Relaxed surfaces of Th5La2Na2 (P-3m1)

Miller indices refer to the conventional cell with roughly a = 3.6 Å, c = 27.5 Å. A slab's termination, or an adsorbate's site, needn't be the most stable one. Unless it was free, the lattice is the bulk crystal's, which may come from another functional.

A (0001) slab (2 La, 2 Na and 5 Th atoms), relaxed in r2SCAN+rVV10:
9
Lattice="3.5674 0 0 -1.7837 3.0894 0 0 0 39.6507" pbc="T T F"
Na 1.784 1.03 7.872
La 0 0 11.137
Th 0 2.06 14.059
Th 1.784 1.03 16.932
Th 0 0 19.825
Th 0 2.06 22.718
Th 1.784 1.03 25.592
La 0 0 28.514
Na 0 2.06 31.779

A (01-13) slab (8 La, 8 Na and 20 Th atoms), relaxed in r2SCAN+rVV10 with the first 18 atoms held:
36
Lattice="3.5674 0 0 -1.7837 28.7448 0 0 0 24.6893" pbc="T T F"
La 1.784 18.572 10.744
Th 0 21.645 10.786
Th 1.784 24.681 10.84
Th 0 2.072 10.925
Na 1.784 11.696 10.911
Na 0 15.056 10.854
Th 0 27.749 10.882
Th 1.784 5.107 10.979
La 0 8.18 11.02
La 0 19.568 13.669
Th 1.784 22.641 13.71
Th 0 0 13.807
Th 1.784 3.068 13.85
Na 0 12.692 13.835
Na 1.784 16.052 13.779
Th 0 25.677 13.764
Th 0 6.104 13.904
La 1.784 9.176 13.945
La 0 17.807 7.735
Na 1.784 14.186 7.826
Th 1.784 20.74 7.912
La 1.784 7.045 8.047
Na 0 10.636 7.955
Th 0 23.753 8.005
Th 1.784 26.778 8.018
Th 1.784 1.071 8.102
Th 0 4.082 8.104
La 1.784 20.704 16.643
Th 0 23.666 16.585
Th 1.784 26.677 16.588
Th 1.784 0.971 16.671
Th 0 3.995 16.684
Na 0 17.112 16.735
Th 1.784 7.008 16.778
Na 1.784 13.562 16.863
La 0 9.942 16.954

A (10-10) slab (8 La, 8 Na and 20 Th atoms), relaxed in r2SCAN+rVV10 with the first 18 atoms held:
36
Lattice="3.5674 0 0 0 27.2097 0 0 0 31.0871" pbc="T T F"
Th 1.784 5.746 12.969
Na 1.784 15.204 12.969
Th 1.784 24.319 12.969
Th 0 0 13.999
La 0 8.642 13.999
La 0 18.568 13.999
Th 1.784 2.89 15.029
Na 1.784 12.005 15.029
Th 1.784 21.463 15.029
Th 0 5.746 16.058
Na 0 15.204 16.058
Th 0 24.319 16.058
Th 1.784 0 17.088
La 1.784 8.642 17.088
La 1.784 18.568 17.088
Th 0 2.89 18.118
Na 0 12.005 18.118
Th 0 21.463 18.118
La 0 18.9 7.864
Th 1.784 21.603 8.957
Na 0 15.372 9.503
Th 0 24.367 10.003
La 1.784 18.53 10.862
Th 1.784 0.034 10.994
Na 0 11.997 11.732
Th 0 2.887 12.027
Th 0 21.424 11.95
Th 1.784 5.785 19.137
Th 1.784 24.323 19.06
Na 1.784 15.213 19.355
Th 0 27.176 20.094
La 0 8.68 20.225
Th 1.784 2.843 21.084
Na 1.784 11.837 21.584
Th 0 5.607 22.13
La 1.784 8.31 23.223

A (01-12) slab (8 La, 8 Na and 20 Th atoms), relaxed in r2SCAN+rVV10 with the first 14 atoms held:
36
Lattice="3.5674 0 0 0 27.9024 0 0 0 27.395" pbc="T T F"
Th 1.784 22.527 11.455
Th 0 25.54 11.827
Th 1.784 0.684 12.191
Th 0 3.731 12.555
Th 1.784 6.744 12.927
La 0 9.795 13.29
Na 1.784 13.304 13.55
Na 0 16.651 13.845
La 1.784 20.159 14.105
Th 0 23.211 14.468
Th 1.784 26.224 14.84
Th 0 1.368 15.204
Th 1.784 4.415 15.568
Th 0 7.428 15.94
Na 0 15.475 7.639
La 1.784 19.043 7.939
Th 0 21.952 8.483
Th 1.784 24.921 8.91
Th 0 0.027 9.247
Th 1.784 3.038 9.641
Th 0 6.032 9.966
La 1.784 8.994 10.217
Na 0 12.578 10.36
Na 1.784 16.009 10.678
La 0 19.46 11.017
La 1.784 10.495 16.378
Na 0 13.946 16.717
Na 1.784 17.377 17.035
La 0 20.96 17.178
Th 1.784 23.923 17.429
Th 0 26.917 17.754
Th 1.784 2.026 18.148
Th 0 5.034 18.485
Th 1.784 8.003 18.912
La 0 10.912 19.456
Na 1.784 14.48 19.756

A (01-11) slab (8 La, 8 Na and 20 Th atoms), relaxed in r2SCAN+rVV10 with the first 16 atoms held:
36
Lattice="3.5674 0 0 -1.7837 27.3845 0 0 0 29.6824" pbc="T T F"
Th 1.784 24.745 12.287
Na 0 12.393 12.653
Th 1.784 0.349 12.984
Na 1.784 15.688 13.316
Th 0 3.337 13.682
La 0 19.146 13.959
Th 1.784 6.291 14.383
Th 1.784 22.139 14.656
La 0 9.284 15.079
Th 0 25.093 15.357
Na 1.784 12.742 15.723
Th 0 0.697 16.054
Na 0 16.037 16.385
Th 1.784 3.685 16.751
La 1.784 19.495 17.029
Th 0 6.639 17.452
La 0 18.756 7.831
Th 1.784 21.569 8.608
Th 0 24.437 9.334
Na 0 15.414 9.876
Th 0 0.028 9.988
Th 1.784 2.972 10.707
La 1.784 18.74 10.853
Th 0 5.915 11.363
Th 0 21.745 11.606
La 1.784 8.839 11.948
Th 0 22.475 17.668
La 1.784 9.65 18.233
Th 1.784 25.429 18.33
Na 0 13.056 18.934
Th 1.784 1.007 19.046
Th 0 3.964 19.715
Na 1.784 16.43 19.668
Th 1.784 6.867 20.465
La 0 9.7 21.316
Na 1.784 13.163 22.003

A (02-21) slab (14 La, 14 Na and 35 Th atoms), relaxed in r2SCAN+rVV10 with the first 35 atoms held:
63
Lattice="3.5674 0 0 -1.7837 54.5069 0 0 0 30.0827" pbc="T T F"
Th 1.784 33.195 12.145
Na 0 12.22 12.305
La 0 46.054 12.447
Th 1.784 24.572 12.635
Th 0 3.119 12.821
La 0 36.144 13.009
Na 1.784 15.472 13.151
Th 1.784 49.003 13.311
Th 0 27.516 13.499
Th 1.784 6.029 13.687
Na 1.784 39.561 13.847
La 0 18.888 13.989
Th 0 51.913 14.177
Th 1.784 30.46 14.363
La 0 8.978 14.552
Na 0 42.813 14.694
Th 1.784 21.837 14.853
Th 0 0.35 15.041
Th 0 33.37 15.23
Na 1.784 12.395 15.389
La 1.784 46.229 15.531
Th 0 24.747 15.719
Th 1.784 3.294 15.906
La 1.784 36.319 16.094
Na 0 15.647 16.236
Th 0 49.178 16.395
Th 1.784 27.691 16.584
Th 0 6.204 16.772
Na 0 39.736 16.931
La 1.784 19.063 17.073
Th 1.784 52.088 17.261
Th 0 30.635 17.448
La 1.784 9.153 17.636
Na 1.784 42.988 17.778
Th 0 22.012 17.937
La 0 18.872 7.841
Na 0 42.793 8.425
Th 1.784 21.64 8.781
La 1.784 46.213 9.339
Na 0 15.428 9.691
Th 0 24.463 9.669
Th 0 48.967 10.343
Th 1.784 27.38 10.494
Na 0 39.396 10.567
La 1.784 18.676 10.843
Th 1.784 51.858 11.206
Th 0 30.286 11.37
Na 1.784 42.712 11.49
Th 0 21.627 11.773
Th 1.784 0.237 12.037
Th 1.784 0.443 18.044
Th 1.784 33.585 18.301
Th 1.784 24.926 18.712
Na 0 12.401 18.809
Th 0 3.314 18.871
La 0 36.539 19.223
Th 0 27.831 19.59
Th 1.784 6.154 19.713
Th 1.784 30.758 20.412
Na 1.784 39.77 20.385
La 0 8.911 20.635
Th 0 33.581 21.3
La 1.784 36.341 22.233

A (10-12) slab (8 La, 8 Na and 20 Th atoms), relaxed in r2SCAN+rVV10:
36
Lattice="3.5674 0 0 0 27.9024 0 0 0 31.2401" pbc="T T F"
Th 1.784 20.738 8.192
La 1.784 17.588 9.032
Th 0 23.234 9.614
Na 1.784 13.814 10.12
Th 0 19.921 11.035
Th 1.784 25.772 11.238
Na 1.784 9.972 11.491
La 0 16.689 12.107
Th 1.784 22.507 12.545
Th 0 0.501 12.809
La 1.784 6.197 12.95
Na 0 12.945 13.323
Th 1.784 19.25 14.001
Th 1.784 3.107 14.241
Th 0 25.142 14.151
Na 0 9.318 14.658
La 1.784 16.036 15.318
Th 0 21.89 15.49
Th 1.784 27.757 15.75
La 0 5.709 15.922
Na 1.784 12.427 16.582
Th 0 18.638 16.999
Th 1.784 24.506 17.089
Th 0 2.495 17.239
Na 1.784 8.8 17.917
La 0 15.548 18.29
Th 1.784 21.244 18.431
Th 0 27.14 18.695
La 1.784 5.056 19.133
Na 0 11.773 19.749
Th 0 23.876 20.002
Th 1.784 1.824 20.205
Na 0 7.931 21.12
Th 1.784 26.414 21.626
La 0 4.157 22.208
Th 0 1.007 23.048

A (02-23) slab (14 La, 14 Na and 35 Th atoms), relaxed in r2SCAN+rVV10 with the first 30 atoms held:
63
Lattice="3.5674 0 0 -1.7837 55.2029 0 0 0 28.4165" pbc="T T F"
Th 1.784 22.369 11.845
Th 0 3.541 11.918
Na 0 40.387 11.91
Th 0 25.357 12.381
Na 1.784 43.714 12.388
Th 1.784 6.529 12.453
La 0 47.203 12.839
Th 1.784 28.38 12.911
La 0 9.556 12.983
Na 1.784 13.045 13.433
Th 0 31.402 13.441
Th 1.784 50.23 13.368
Na 0 16.372 13.911
Th 0 53.218 13.904
Th 1.784 34.39 13.976
Th 0 1.037 14.433
La 1.784 19.86 14.362
La 0 37.417 14.505
Th 0 22.888 14.891
Th 1.784 4.06 14.963
Na 1.784 40.906 14.956
Th 1.784 25.876 15.426
Na 0 44.232 15.434
Th 0 7.048 15.499
La 1.784 47.721 15.884
La 1.784 10.075 16.028
Th 0 28.898 15.956
Th 0 50.748 16.413
Na 0 13.564 16.479
Th 1.784 31.921 16.486
Na 0 15.567 7.663
La 1.784 19.072 8.164
Th 0 21.947 8.851
Na 0 43.475 9.327
Th 1.784 24.892 9.436
La 1.784 47.008 9.699
Th 0 27.88 9.932
Na 0 12.471 10.18
Th 0 49.832 10.41
Th 1.784 30.866 10.492
Na 1.784 15.875 10.72
Th 0 33.844 10.979
Th 1.784 52.805 10.963
La 0 19.314 11.246
La 1.784 36.795 11.406
Th 1.784 0.577 11.471
Th 1.784 53.696 16.86
Th 0 34.951 17.005
Na 1.784 16.923 17.122
Th 1.784 1.489 17.399
La 0 20.494 17.471
La 1.784 37.992 17.586
Th 0 4.436 17.917
Th 1.784 23.435 17.886
Th 1.784 7.421 18.437
Th 0 26.405 18.376
Na 0 41.383 18.393
Th 1.784 29.38 18.934
La 0 10.255 19.14
Th 0 32.378 19.42
Na 1.784 13.784 19.541
Th 1.784 35.289 19.98
La 0 38.147 20.61

A (01-11) slab (8 La, 8 Na and 20 Th atoms), relaxed in r2SCAN+rVV10:
36
Lattice="3.5674 0 0 -1.7837 27.3845 0 0 0 29.0386" pbc="T T F"
La 0.004 18.617 8.108
Th 1.785 21.418 8.824
Na 1.808 11.841 9.15
Th 0.003 24.286 9.536
Na 0.016 15.283 9.914
Th 1.781 27.261 10.05
Th 1.78 2.841 10.637
Th -0.008 5.813 11.195
La 1.792 18.644 11.158
La 1.77 8.786 11.621
Th 0.003 21.636 11.834
Na 0.005 12.325 12.327
Th 1.787 24.669 12.478
Th 1.782 0.292 13.03
Na 1.794 15.605 13.36
Th -0.004 3.321 13.594
Th 1.777 6.324 14.196
La 0.014 19.084 14.356
La -0.014 9.346 14.683
Th 1.79 22.106 14.843
Th 0.004 25.109 15.444
Na 1.773 12.825 15.679
Th 0.001 0.754 16.008
Th 1.781 3.761 16.561
Na -0.005 16.106 16.711
Th -0.003 6.794 17.204
La 1.797 19.644 17.418
Th 0.008 22.617 17.844
La 1.776 9.786 17.881
Th 1.788 25.589 18.402
Th 1.787 1.169 18.988
Na -0.016 13.147 19.125
Th -0.003 4.144 19.503
Na 1.759 16.589 19.888
Th 1.783 7.012 20.214
La -0.004 9.813 20.93

A (02-23) slab (14 La, 14 Na and 35 Th atoms), relaxed in r2SCAN+rVV10 with the first 27 atoms held:
63
Lattice="3.5674 0 0 -1.7837 55.2029 0 0 0 28.8669" pbc="T T F"
Th 0 25.357 12.381
Na 1.784 43.714 12.388
Th 1.784 6.529 12.453
La 0 47.203 12.839
Th 1.784 28.38 12.911
La 0 9.556 12.983
Na 1.784 13.045 13.433
Th 0 31.402 13.441
Th 1.784 50.23 13.368
Na 0 16.372 13.911
Th 0 53.218 13.904
Th 1.784 34.39 13.976
Th 0 1.037 14.433
La 1.784 19.86 14.362
La 0 37.417 14.505
Th 0 22.888 14.891
Th 1.784 4.06 14.963
Na 1.784 40.906 14.956
Th 1.784 25.876 15.426
Na 0 44.232 15.434
Th 0 7.048 15.499
La 1.784 47.721 15.884
La 1.784 10.075 16.028
Th 0 28.898 15.956
Th 0 50.748 16.413
Na 0 13.564 16.479
Th 1.784 31.921 16.486
Na 0 15.766 7.444
La 1.784 19.092 8.152
Th 0 21.962 8.875
Na 0 43.501 9.316
Th 1.784 24.889 9.448
La 1.784 47.03 9.693
Th 0 27.883 9.934
Th 0 49.843 10.42
Th 1.784 30.864 10.49
Na 1.784 15.849 10.658
Th 0 33.837 10.979
Th 1.784 52.828 10.957
La 0 19.276 11.223
La 1.784 36.783 11.404
Th 1.784 0.585 11.479
Na 0 40.36 11.747
Th 1.784 22.332 11.875
Th 0 3.586 12.002
Th 1.784 53.691 16.865
Th 0 34.946 16.992
Na 1.784 16.918 17.12
Th 1.784 1.49 17.388
La 0 20.495 17.463
La 1.784 38.002 17.644
Th 0 4.45 17.91
Th 1.784 23.441 17.888
Na 0 41.429 18.209
Th 1.784 7.435 18.447
Th 0 26.413 18.377
Th 1.784 29.394 18.933
La 0 10.247 19.174
Th 0 32.389 19.419
Na 1.784 13.776 19.551
Th 1.784 35.316 19.992
La 0 38.185 20.715
Na 1.784 41.512 21.423
